Relaxed structures from a DFT study of a regular In-O bond near the interface of amorphous SiO2 on amorphous InGaZnO4 (model 2)

They can include metastable forms and reference structures, such as a clean host or a free molecule. Learned potentials proposed many of the starting structures, and made any amorphous part.

A reaction's end (Ga20H2In20O150Si35Zn20), relaxed in HSE06:
247
Lattice="11 0 0 0 11 0 0 0 26.7144" pbc="T T T"
O 6.955 1.374 0.124
In 8.362 5.662 0.051
In 0.015 9.025 0.076
O 3.555 9.057 0.141
Zn 9.019 1.122 0.204
O 7.241 3.869 0.508
Zn 10.712 3.488 0.625
O 6.762 6.858 0.734
O 6.832 9.423 0.912
Zn 5.884 0.08 0.96
O 9.765 10.534 0.979
Ga 2.555 10.532 1.114
Zn 2.694 7.573 1.237
O 9.795 7.837 1.336
O 9.492 2.373 1.737
Zn 2.338 2.578 1.737
O 3.996 6.261 1.704
O 4.236 0.025 1.816
O 1.471 9.178 1.808
O 0.976 4.07 2.036
O 9.059 5.308 2.052
O 1.637 0.862 2.155
Zn 10.738 6.516 2.326
In 8.532 9.216 2.265
Zn 10.563 0.745 2.429
In 7.9 3.414 2.586
In 5.757 6.657 2.586
O 1.519 6.835 2.933
O 3.529 3.357 2.961
In 2.877 5.273 3.207
O 6.597 2.015 3.384
O 7.482 7.637 3.447
Ga 4.551 10.277 3.503
O 8.932 10.815 3.52
O 6.761 5.069 3.635
Ga 1.634 8.592 3.638
O 3.527 8.771 3.731
Ga 8.502 5.972 3.794
O 6.349 10.194 3.777
In 0.092 3.628 3.852
Zn 4.799 2.406 4.033
O 0.148 1.647 4.224
Zn 1.903 0.828 4.275
Ga 7.366 0.657 4.399
O 9.146 4.044 4.364
O 4.446 6.281 4.414
O 10.09 6.684 4.382
O 3.847 0.636 4.526
O 0.909 10.015 4.614
Zn 10.075 0.109 5.147
O 1.55 4.661 5.085
Zn 6.872 8.677 5.119
Ga 5.726 5.155 5.32
Ga 3.713 7.731 5.462
O 1.78 7.796 5.538
O 8.595 1.337 5.638
O 4.548 3.679 5.585
O 5.018 9.026 5.98
In 0.244 6.366 6.098
O 6.617 6.733 6.122
O 8.309 9.572 6.076
Ga 2.765 3.642 6.157
O 6.135 0.981 6.287
O 2.339 1.835 6.289
In 8.986 3.244 6.375
O 7.024 4.225 6.399
Ga 1.088 9.505 6.465
In 4.288 0.081 6.556
O 10.992 -0.001 6.919
O 9.524 5.323 7.044
O 3.939 6.697 7.035
Zn 7.821 0.399 7.282
Zn 6.128 2.708 7.298
Ga 7.716 5.799 7.3
O 2.681 9.894 7.284
Ga 0.872 1.521 7.415
O 10.841 3.031 7.351
O 10.86 8.356 7.44
Zn 5.534 7.751 7.508
Ga 9.037 8.851 7.556
O 2.794 4.144 7.91
O 8.026 2.295 8.125
O 1.022 6.115 8.145
O 8.194 7.408 8.306
Ga 2.925 5.988 8.368
O 4.358 0.621 8.636
Zn 10.894 4.554 8.554
O 8.361 10.133 8.761
Zn 3.286 2.552 8.939
O 5.354 3.073 9.03
O 7.121 5.3 9.041
O 1.6 1.505 9.109
O 5.402 8.764 9.066
Ga 0.628 7.847 9.228
In 3.51 9.703 9.206
O 2.523 7.744 9.533
Ga 8.57 2.736 9.802
O 4.128 5.789 9.808
Ga 8.641 6.239 9.792
Ga 5.604 4.674 9.91
O 9.449 4.441 10.041
Zn 9.836 10.588 9.973
O 0.505 9.605 10.058
O 9.903 1.525 10.207
O 10.272 7.109 10.212
In 7.011 9.018 10.295
In 5.242 1.346 10.44
Ga 0.631 2.007 10.564
O 3.681 2.649 10.933
O 0.999 3.806 10.891
O 7.335 2.214 11.101
O 3.466 10.553 11.102
Ga 3.65 7.04 11.164
O 7.824 7.181 11.168
O 6.125 10.68 11.312
O 8.73 9.776 11.482
O 5.892 4.779 11.72
Ga 2.64 3.829 11.778
Zn 10.515 4.8 11.783
In 1.533 10.154 11.791
O 5.231 7.861 11.904
O 0.897 1.156 12.165
In 9.618 8.003 12.238
O 2.974 5.613 12.276
O 2.642 8.22 12.263
In 7.727 0.469 12.376
Zn 6.825 3.415 12.685
O 10.732 6.373 12.809
In 6.63 6.454 12.773
In 4.339 9.607 12.795
Zn 1.43 7.024 13.183
O 9.942 3.651 13.29
O 0.267 9.088 13.297
O 6.287 1.761 13.498
O 2.373 3.424 13.572
O 7.736 4.828 13.74
O 9.067 0.635 13.848
O 8.128 7.639 13.814
O 2.451 10.379 13.84
In 0.547 2.265 13.894
O 5.59 10.399 14.199
In 3.424 5.038 14.289
O 5.202 6.189 14.417
Si 8.992 4.146 14.527
Si 1.127 9.784 14.516
Si 5.729 0.894 14.751
O 2.142 6.424 15.114
O 0.18 10.913 15.166
Si 9.55 10.944 15.195
O 4.322 1.532 15.259
H 10.626 2.429 15.324
O 8.23 3.006 15.413
Si 8.126 8.108 15.358
O 8.874 9.511 15.421
O 3.995 8.193 15.626
O 9.783 5.003 15.69
Si 5.265 7.195 15.707
O 1.863 2.125 15.815
O 6.565 8.095 15.808
O 1.402 8.797 15.759
O 6.687 1.023 16.059
Si 2.507 7.691 16.064
O 3.87 3.932 16.223
Si 3.399 2.312 16.261
H 1.242 1.665 16.393
O 9.238 0.792 16.531
Si 8.02 1.835 16.491
O 8.843 7.22 16.487
Si 9.381 5.818 17.035
O 5.08 6.192 16.967
Si 4.663 4.732 17.469
O 2.573 7.445 17.643
O 3.367 1.892 17.801
O 5.928 3.867 17.867
O 8.244 5.054 17.899
O 7.985 2.411 18
O 10.565 6.138 18.103
O 0.922 0.791 18.439
Si 7.417 3.819 18.51
O 3.67 4.827 18.708
Si 2.202 1.739 18.916
Si 2.599 7.887 19.191
O 9.975 9.778 19.216
O 1.562 3.156 19.316
O 3.005 9.43 19.428
Si 10.956 0.049 19.551
Si 10.873 6.519 19.655
O 1.15 7.496 19.756
O 3.676 7.054 20.037
O 3.027 1.02 20.095
O 7.376 3.858 20.117
Si 3.831 5.469 20.195
O 10.012 1.134 20.312
O 0.16 5.115 20.438
O 9.718 7.419 20.369
Si 9.353 8.99 20.544
O 1.03 10.509 20.644
Si 2.628 10.525 20.567
Si 1.315 4.001 20.681
O 5.291 5.259 20.764
O 7.764 9.062 20.906
O 2.68 4.78 21.084
Si 6.528 4.442 21.368
Si 9.458 0.587 21.747
O 7.84 0.536 21.842
O 1.024 2.881 21.8
O 9.879 9.976 21.779
O 3.249 10.301 22.005
O 5.9 3.248 22.245
O 7.405 5.461 22.22
Si 7.324 10.01 22.181
O 5.736 9.873 22.296
O 10.083 1.51 22.905
Si 4.472 10.565 23.008
Si 0.492 2.264 23.186
O 4.864 1.098 23.288
O 9.658 4.984 23.399
O 8.846 7.392 23.355
Si 8.297 5.869 23.498
Si 5.313 2.608 23.586
O 7.928 9.732 23.667
O 1.406 1.215 24.028
O 3.966 3.341 24.162
O 0.489 3.474 24.235
O 0.965 5.997 24.289
Si 8.915 8.649 24.374
O 4.014 9.922 24.401
Si 10.802 4.89 24.508
O 6.457 2.755 24.732
O 3.228 7.374 24.783
O 10.35 9.135 24.846
O 7.563 5.61 24.88
Si 2.089 6.383 25.385
Si 4.043 8.649 25.383
O 5.608 8.256 25.476
Si 1.226 1.274 25.656
Si 3.48 3.52 25.693
O 8.189 8.17 25.769
O 2.812 4.975 25.884
O 10.238 4.896 26.044
O 10.8 1.82 26.182
O 2.38 2.39 26.241
O 1.574 10.824 26.262
Si 6.36 2.834 26.353
Si 6.784 8.203 26.547
O 4.767 3.147 26.642
O 1.342 7.144 26.593
